Relaxed structures from a DFT study of Si at the coincidence interface of Rh(111) with bcc Ta(110)

They can include metastable forms and reference structures, such as a clean host or a free molecule. Learned potentials proposed many of the starting structures, and made any amorphous part.

A periodic cell (Rh83SiTa40), relaxed in r2SCAN with the first 22 atoms held:
124
Lattice="-4.0309 6.9817 0 -6.7181 -6.9817 0 -1.6862 0.5122 24.852" pbc="T T T"
Ta -6.962 -2.056 20.617
Ta -7.423 0.761 20.642
Ta -2.049 0.761 20.642
Ta -5.618 4.926 20.617
Ta -9.33 -3.496 20.652
Ta -9.821 -0.754 20.651
Ta -4.446 -0.754 20.651
Ta -10.343 2.073 20.652
Ta -4.969 2.073 20.652
Ta -7.986 3.486 20.652
Rh -5.959 -2.443 22.842
Rh -4.616 4.539 22.842
Rh -7.479 -4.71 22.873
Rh -8.701 -2.368 22.888
Rh -7.414 -0.171 22.936
Rh -8.74 2.199 22.877
Rh -3.366 2.199 22.877
Rh -6.136 2.272 22.873
Rh -7.358 4.614 22.888
Rh -6.07 6.811 22.936
Rh -10.134 -0.016 22.974
Rh -4.759 -0.016 22.974
Rh -7.068 -6.048 0.293
Rh -8.382 -3.719 0.296
Rh -5.706 -3.693 0.269
Rh -9.744 -1.389 0.298
Rh -7.088 -1.358 0.312
Rh -4.37 -1.39 0.303
Rh -1.714 -1.358 0.312
Rh -5.725 0.934 0.296
Rh -8.425 0.983 0.316
Rh -3.052 0.983 0.315
Rh -7.038 3.264 0.297
Rh -4.361 3.288 0.27
Rh -7.058 -4.477 2.477
Rh -8.411 -2.151 2.485
Rh -5.727 -2.15 2.489
Rh -3.032 -2.151 2.493
Rh -9.757 0.177 2.484
Rh -7.072 0.184 2.487
Rh -4.382 0.176 2.484
Rh -1.694 0.184 2.484
Rh -8.406 2.516 2.483
Rh -5.714 2.505 2.477
Rh -3.031 2.515 2.485
Rh -4.378 4.832 2.483
Rh -5.726 -5.248 4.672
Rh -7.063 -2.921 4.667
Rh -4.38 -2.925 4.68
Rh -8.41 -0.6 4.678
Rh -5.72 -0.593 4.679
Rh -3.034 -0.6 4.666
Rh -7.063 1.735 4.675
Rh -4.377 1.731 4.669
Rh -1.691 1.733 4.673
Rh -5.728 4.056 4.67
Rh -3.037 4.053 4.679
Rh -4.381 6.382 4.678
Rh -7.066 -6.028 6.863
Rh -8.429 -3.703 6.878
Rh -5.73 -3.705 6.864
Rh -9.755 -1.371 6.873
Rh -7.056 -1.376 6.864
Rh -4.369 -1.363 6.876
Rh -8.411 0.96 6.87
Rh -5.726 0.962 6.864
Rh -3.035 0.972 6.872
Rh -7.077 3.296 6.869
Rh -4.373 3.262 6.876
Rh -5.717 5.599 6.868
Rh -5.71 -2.179 9.034
Rh -7.042 0.163 9.039
Rh -1.678 0.184 9.032
Si -3.04 2.472 9.042
Rh -4.32 4.728 9.046
Rh -7.117 -4.446 9.051
Rh -8.405 -2.139 9.053
Rh -3.025 -2.117 9.054
Rh -9.772 0.192 9.052
Rh -4.366 0.27 9.061
Rh -8.433 2.502 9.08
Rh -5.769 2.519 9.059
Rh -5.704 -0.662 11.212
Rh -4.351 6.31 11.213
Rh -4.316 -2.954 11.314
Rh -7.086 -2.889 11.328
Rh -8.422 -0.514 11.259
Rh -3.041 -0.505 11.268
Rh -7.132 1.679 11.318
Rh -1.768 1.699 11.274
Rh -2.977 4.012 11.317
Rh -5.738 4.105 11.324
Rh -9.879 1.744 11.364
Rh -4.505 1.759 11.374
Ta -7.809 -4.169 13.547
Ta -5.458 -2.749 13.545
Ta -11.353 0.079 13.538
Ta -5.969 0.08 13.542
Ta -6.465 2.82 13.546
Ta -8.368 -1.446 13.551
Ta -2.998 -1.442 13.557
Ta -8.838 1.379 13.581
Ta -3.456 1.384 13.584
Ta -4.112 4.237 13.553
Ta -6.335 -4.876 15.939
Ta -9.321 -3.472 15.921
Ta -6.897 -2.088 15.921
Ta -9.852 -0.684 15.907
Ta -4.478 -0.684 15.911
Ta -7.417 0.709 15.926
Ta -2.042 0.71 15.927
Ta -4.991 2.107 15.938
Ta -7.978 3.507 15.918
Ta -5.553 4.893 15.92
Ta -7.819 -4.187 18.279
Ta -5.43 -2.783 18.257
Ta -8.38 -1.388 18.269
Ta -3.005 -1.386 18.269
Ta -11.317 0.006 18.285
Ta -5.944 0.006 18.285
Ta -8.9 1.412 18.277
Ta -3.527 1.413 18.278
Ta -6.475 2.797 18.279
Ta -4.086 4.2 18.258

A slab (Rh83SiTa40), relaxed in r2SCAN with the first 22 atoms held:
124
Lattice="-4.0309 6.9817 0 -6.7181 -6.9817 0 0 0 35.43" pbc="T T F"
Ta -6.312 -4.909 13.519
Ta -3.955 -3.496 13.519
Ta -6.962 -2.056 13.484
Ta -9.821 -0.754 13.518
Ta -4.446 -0.754 13.518
Ta -7.423 0.761 13.509
Ta -2.049 0.761 13.509
Ta -4.969 2.073 13.519
Ta -2.612 3.486 13.519
Ta -5.618 4.926 13.484
Rh -4.709 -4.783 15.744
Rh -7.479 -4.71 15.74
Rh -5.959 -2.443 15.709
Rh -3.366 2.199 15.744
Rh -6.136 2.272 15.74
Rh -4.616 4.539 15.709
Rh -8.701 -2.368 15.755
Rh -3.327 -2.368 15.755
Rh -7.414 -0.171 15.803
Rh -2.039 -0.171 15.803
Rh -10.134 -0.016 15.841
Rh -4.759 -0.016 15.841
Ta -7.837 -4.188 6.5
Ta -5.415 -2.789 6.498
Ta -8.372 -1.395 6.501
Ta -2.997 -1.395 6.501
Ta -5.955 0.002 6.499
Ta -0.581 0.002 6.499
Ta -8.912 1.397 6.505
Ta -3.537 1.396 6.505
Ta -6.493 2.794 6.5
Ta -4.071 4.192 6.498
Ta -6.356 -4.885 8.79
Ta -3.94 -3.49 8.78
Ta -6.898 -2.094 8.787
Ta -9.852 -0.696 8.788
Ta -4.478 -0.696 8.788
Ta -7.429 0.7 8.79
Ta -2.055 0.7 8.79
Ta -5.012 2.097 8.789
Ta -2.597 3.492 8.78
Ta -5.554 4.887 8.787
Ta -7.822 -4.193 11.138
Ta -5.43 -2.787 11.127
Ta -8.38 -1.393 11.138
Ta -3.005 -1.393 11.138
Ta -8.908 1.402 11.143
Ta -3.534 1.402 11.144
Ta -6.478 2.789 11.138
Ta -4.086 4.195 11.127
Ta -5.949 -0.001 11.155
Ta -0.574 -0.001 11.155
Rh -6.08 -5.488 18.035
Rh -7.39 -3.18 17.992
Rh -4.692 -3.206 18.016
Rh -6.056 -0.875 18.02
Rh -8.774 -0.846 18.035
Rh -3.398 -0.846 18.037
Rh -7.411 1.447 18.015
Rh -2.036 1.448 18.015
Rh -4.737 1.494 18.035
Rh -6.047 3.8 17.989
Rh -3.35 3.774 18.016
Rh -4.714 6.106 18.02
Rh -6.059 -3.955 20.202
Rh -7.409 -1.639 20.209
Rh -4.72 -1.64 20.206
Rh -2.033 -1.636 20.211
Rh -8.754 0.694 20.206
Rh -6.066 0.69 20.207
Rh -3.379 0.691 20.215
Rh -0.693 0.69 20.205
Rh -7.399 3.021 20.203
Rh -4.715 3.027 20.204
Rh -2.026 3.02 20.204
Rh -3.375 5.341 20.209
Rh -7.403 -4.735 22.39
Rh -4.716 -4.738 22.396
Rh -8.749 -2.413 22.408
Rh -6.062 -2.416 22.395
Rh -3.376 -2.414 22.402
Rh -10.089 -0.084 22.396
Rh -7.408 -0.084 22.397
Rh -4.722 -0.085 22.4
Rh -2.03 -0.084 22.401
Rh -6.064 2.246 22.393
Rh -3.375 2.244 22.399
Rh -4.718 4.566 22.398
Rh -6.067 -5.518 24.601
Rh -7.407 -3.191 24.606
Rh -4.721 -3.185 24.605
Rh -8.751 -0.859 24.607
Rh -6.05 -0.85 24.582
Rh -3.378 -0.863 24.61
Rh -7.406 1.464 24.605
Rh -4.716 1.471 24.609
Rh -2.034 1.452 24.583
Rh -6.062 3.798 24.609
Rh -3.377 3.795 24.608
Rh -4.732 6.129 24.583
Rh -6.06 -3.97 26.782
Rh -7.416 -1.644 26.782
Rh -4.727 -1.634 26.779
Rh -2.029 -1.624 26.788
Rh -8.756 0.692 26.789
Rh -6.068 0.684 26.785
Rh -3.372 0.694 26.798
Rh -0.69 0.692 26.784
Rh -7.408 3.021 26.786
Rh -4.725 3.015 26.784
Rh -2.034 3.028 26.79
Rh -3.371 5.338 26.793
Si -8.752 -2.41 28.791
Rh -7.407 -4.703 28.947
Rh -4.724 -4.745 28.942
Rh -6.063 -2.407 28.941
Rh -3.376 -2.412 28.939
Rh -10.081 -0.106 28.95
Rh -7.43 -0.128 28.946
Rh -4.728 -0.082 28.939
Rh -2.02 -0.069 28.936
Rh -6.062 2.236 28.94
Rh -4.723 4.557 28.947
Rh -3.363 2.299 28.953

A slab (Rh83SiTa40), relaxed in r2SCAN with the first 22 atoms held:
124
Lattice="-4.0309 6.9817 0 -6.7181 -6.9817 0 0 0 35.43" pbc="T T F"
Ta -6.312 -4.909 13.519
Ta -3.955 -3.496 13.519
Ta -6.962 -2.056 13.484
Ta -9.821 -0.754 13.518
Ta -4.446 -0.754 13.518
Ta -7.423 0.761 13.509
Ta -2.049 0.761 13.509
Ta -4.969 2.073 13.519
Ta -2.612 3.486 13.519
Ta -5.618 4.926 13.484
Rh -4.709 -4.783 15.744
Rh -7.479 -4.71 15.74
Rh -5.959 -2.443 15.709
Rh -3.366 2.199 15.744
Rh -6.136 2.272 15.74
Rh -4.616 4.539 15.709
Rh -8.701 -2.368 15.755
Rh -3.327 -2.368 15.755
Rh -7.414 -0.171 15.803
Rh -2.039 -0.171 15.803
Rh -10.134 -0.016 15.841
Rh -4.759 -0.016 15.841
Ta -7.837 -4.188 6.5
Ta -5.415 -2.789 6.498
Ta -8.372 -1.395 6.501
Ta -2.997 -1.395 6.501
Ta -5.955 0.002 6.499
Ta -0.581 0.002 6.499
Ta -8.912 1.397 6.505
Ta -3.537 1.396 6.505
Ta -6.494 2.794 6.5
Ta -4.071 4.192 6.497
Ta -6.356 -4.885 8.79
Ta -3.94 -3.49 8.78
Ta -6.897 -2.094 8.787
Ta -9.852 -0.696 8.788
Ta -4.478 -0.696 8.788
Ta -7.429 0.7 8.79
Ta -2.055 0.7 8.79
Ta -5.012 2.097 8.789
Ta -2.597 3.492 8.78
Ta -5.554 4.887 8.787
Ta -7.821 -4.192 11.138
Ta -5.429 -2.787 11.127
Ta -8.38 -1.393 11.138
Ta -3.005 -1.392 11.138
Ta -8.908 1.402 11.144
Ta -3.534 1.403 11.143
Ta -6.478 2.789 11.138
Ta -4.086 4.195 11.127
Ta -5.948 -0.001 11.155
Ta -0.574 -0.001 11.155
Rh -6.078 -5.488 18.036
Rh -7.388 -3.18 17.99
Rh -4.691 -3.206 18.015
Rh -6.055 -0.873 18.022
Rh -8.772 -0.845 18.032
Rh -3.397 -0.845 18.034
Rh -7.408 1.446 18.023
Rh -2.034 1.448 18.014
Rh -4.736 1.494 18.036
Rh -6.045 3.802 17.991
Rh -3.347 3.775 18.014
Rh -4.711 6.107 18.019
Rh -6.055 -3.953 20.203
Rh -7.406 -1.639 20.205
Rh -4.717 -1.639 20.203
Rh -2.031 -1.637 20.211
Rh -8.756 0.692 20.214
Rh -6.06 0.693 20.221
Rh -3.374 0.695 20.206
Rh -0.691 0.691 20.204
Rh -7.397 3.021 20.199
Rh -4.711 3.029 20.202
Rh -2.023 3.021 20.201
Rh -3.374 5.342 20.203
Rh -7.403 -4.738 22.392
Rh -4.711 -4.735 22.397
Rh -8.748 -2.412 22.397
Rh -6.057 -2.41 22.395
Rh -3.369 -2.41 22.399
Rh -10.089 -0.082 22.393
Rh -7.403 -0.085 22.397
Rh -4.715 -0.082 22.395
Rh -2.027 -0.088 22.401
Rh -6.059 2.244 22.392
Rh -3.371 2.243 22.398
Rh -4.718 4.572 22.399
Rh -6.057 -5.514 24.602
Rh -7.402 -3.185 24.604
Rh -4.714 -3.184 24.594
Rh -8.748 -0.859 24.6
Rh -6.058 -0.852 24.601
Rh -3.358 -0.871 24.622
Rh -7.399 1.466 24.602
Rh -4.714 1.47 24.608
Rh -2.031 1.465 24.601
Rh -6.061 3.811 24.618
Rh -3.374 3.795 24.6
Rh -4.73 6.114 24.625
Rh -6.053 -3.955 26.776
Rh -7.404 -1.635 26.775
Rh -4.704 -1.641 26.77
Si -2.026 -1.632 26.834
Rh -3.351 0.648 26.774
Rh -8.752 0.688 26.773
Rh -6.057 0.697 26.77
Rh -0.695 0.668 26.777
Rh -7.394 3.046 26.769
Rh -2.034 3.016 26.78
Rh -4.737 3.064 26.769
Rh -3.387 5.355 26.775
Rh -7.401 -4.725 28.915
Rh -4.711 -4.736 28.916
Rh -8.743 -2.416 28.921
Rh -6.052 -2.402 28.922
Rh -3.343 -2.389 28.882
Rh -10.083 -0.076 28.931
Rh -7.401 -0.078 28.916
Rh -4.716 -0.072 28.922
Rh -2.024 -0.108 28.896
Rh -6.053 2.243 28.918
Rh -3.376 2.244 28.907
Rh -4.738 4.597 28.888

A slab (Rh84SiTa40), relaxed in r2SCAN with the first 22 atoms held:
125
Lattice="-4.0309 6.9817 0 -6.7181 -6.9817 0 0 0 35.43" pbc="T T F"
Ta -6.312 -4.909 13.519
Ta -3.955 -3.496 13.519
Ta -6.962 -2.056 13.484
Ta -9.821 -0.754 13.518
Ta -4.446 -0.754 13.518
Ta -7.423 0.761 13.509
Ta -2.049 0.761 13.509
Ta -4.969 2.073 13.519
Ta -2.612 3.486 13.519
Ta -5.618 4.926 13.484
Rh -4.709 -4.783 15.744
Rh -7.479 -4.71 15.74
Rh -5.959 -2.443 15.709
Rh -3.366 2.199 15.744
Rh -6.136 2.272 15.74
Rh -4.616 4.539 15.709
Rh -8.701 -2.368 15.755
Rh -3.327 -2.368 15.755
Rh -7.414 -0.171 15.803
Rh -2.039 -0.171 15.803
Rh -10.134 -0.016 15.841
Rh -4.759 -0.016 15.841
Si -9.849 -0.696 4.859
Ta -8.919 1.376 6.396
Ta -4.068 4.215 6.391
Ta -7.837 -4.187 6.487
Ta -5.388 -2.778 6.473
Ta -8.192 -1.474 6.514
Ta -3.025 -1.438 6.496
Ta -5.926 0.049 6.492
Ta -0.758 0.085 6.51
Ta -3.564 1.388 6.48
Ta -6.496 2.795 6.45
Ta -6.348 -4.887 8.779
Ta -3.935 -3.498 8.762
Ta -6.869 -2.111 8.837
Ta -9.853 -0.695 8.785
Ta -4.478 -0.695 8.806
Ta -7.426 0.702 8.776
Ta -2.083 0.719 8.838
Ta -5.019 2.107 8.772
Ta -2.605 3.497 8.767
Ta -5.557 4.886 8.773
Ta -7.823 -4.191 11.136
Ta -5.415 -2.797 11.134
Ta -8.388 -1.388 11.144
Ta -2.999 -1.383 11.14
Ta -8.909 1.396 11.139
Ta -6.478 2.788 11.128
Ta -4.086 4.202 11.121
Ta -5.954 -0.009 11.157
Ta -0.566 -0.002 11.159
Ta -3.549 1.414 11.151
Rh -6.078 -5.488 18.036
Rh -7.388 -3.181 17.99
Rh -4.691 -3.207 18.016
Rh -6.055 -0.876 18.019
Rh -8.771 -0.846 18.034
Rh -3.397 -0.846 18.034
Rh -7.409 1.448 18.016
Rh -2.034 1.447 18.016
Rh -4.735 1.493 18.036
Rh -6.045 3.801 17.99
Rh -3.348 3.775 18.015
Rh -4.711 6.105 18.019
Rh -6.055 -3.956 20.204
Rh -7.405 -1.639 20.206
Rh -4.717 -1.64 20.207
Rh -2.031 -1.639 20.207
Rh -8.751 0.693 20.208
Rh -6.064 0.69 20.208
Rh -3.377 0.693 20.208
Rh -0.69 0.69 20.208
Rh -7.396 3.02 20.202
Rh -4.712 3.026 20.204
Rh -2.022 3.02 20.202
Rh -3.373 5.342 20.207
Rh -7.402 -4.737 22.394
Rh -4.712 -4.739 22.398
Rh -8.746 -2.413 22.4
Rh -6.058 -2.413 22.397
Rh -3.371 -2.413 22.4
Rh -10.089 -0.084 22.398
Rh -7.402 -0.085 22.398
Rh -4.714 -0.084 22.398
Rh -2.027 -0.085 22.397
Rh -6.058 2.244 22.394
Rh -3.369 2.243 22.398
Rh -4.714 4.569 22.397
Rh -6.058 -5.514 24.602
Rh -7.402 -3.187 24.604
Rh -4.715 -3.186 24.604
Rh -8.746 -0.86 24.604
Rh -6.059 -0.859 24.604
Rh -3.371 -0.86 24.604
Rh -7.403 1.467 24.602
Rh -4.715 1.468 24.602
Rh -2.028 1.467 24.602
Rh -6.059 3.795 24.604
Rh -3.371 3.795 24.604
Rh -4.715 6.123 24.604
Rh -6.061 -3.964 26.782
Rh -7.405 -1.637 26.783
Rh -4.718 -1.637 26.782
Rh -2.03 -1.637 26.783
Rh -8.748 0.69 26.782
Rh -6.061 0.691 26.781
Rh -3.373 0.69 26.782
Rh -0.686 0.691 26.781
Rh -7.405 3.018 26.783
Rh -4.717 3.017 26.782
Rh -2.031 3.018 26.783
Rh -3.374 5.345 26.782
Rh -7.402 -4.738 28.934
Rh -4.714 -4.737 28.935
Rh -8.745 -2.41 28.935
Rh -6.057 -2.41 28.934
Rh -3.37 -2.41 28.935
Rh -10.088 -0.083 28.934
Rh -7.401 -0.083 28.934
Rh -4.714 -0.083 28.934
Rh -2.027 -0.083 28.934
Rh -6.058 2.244 28.934
Rh -3.371 2.245 28.935
Rh -4.714 4.572 28.934
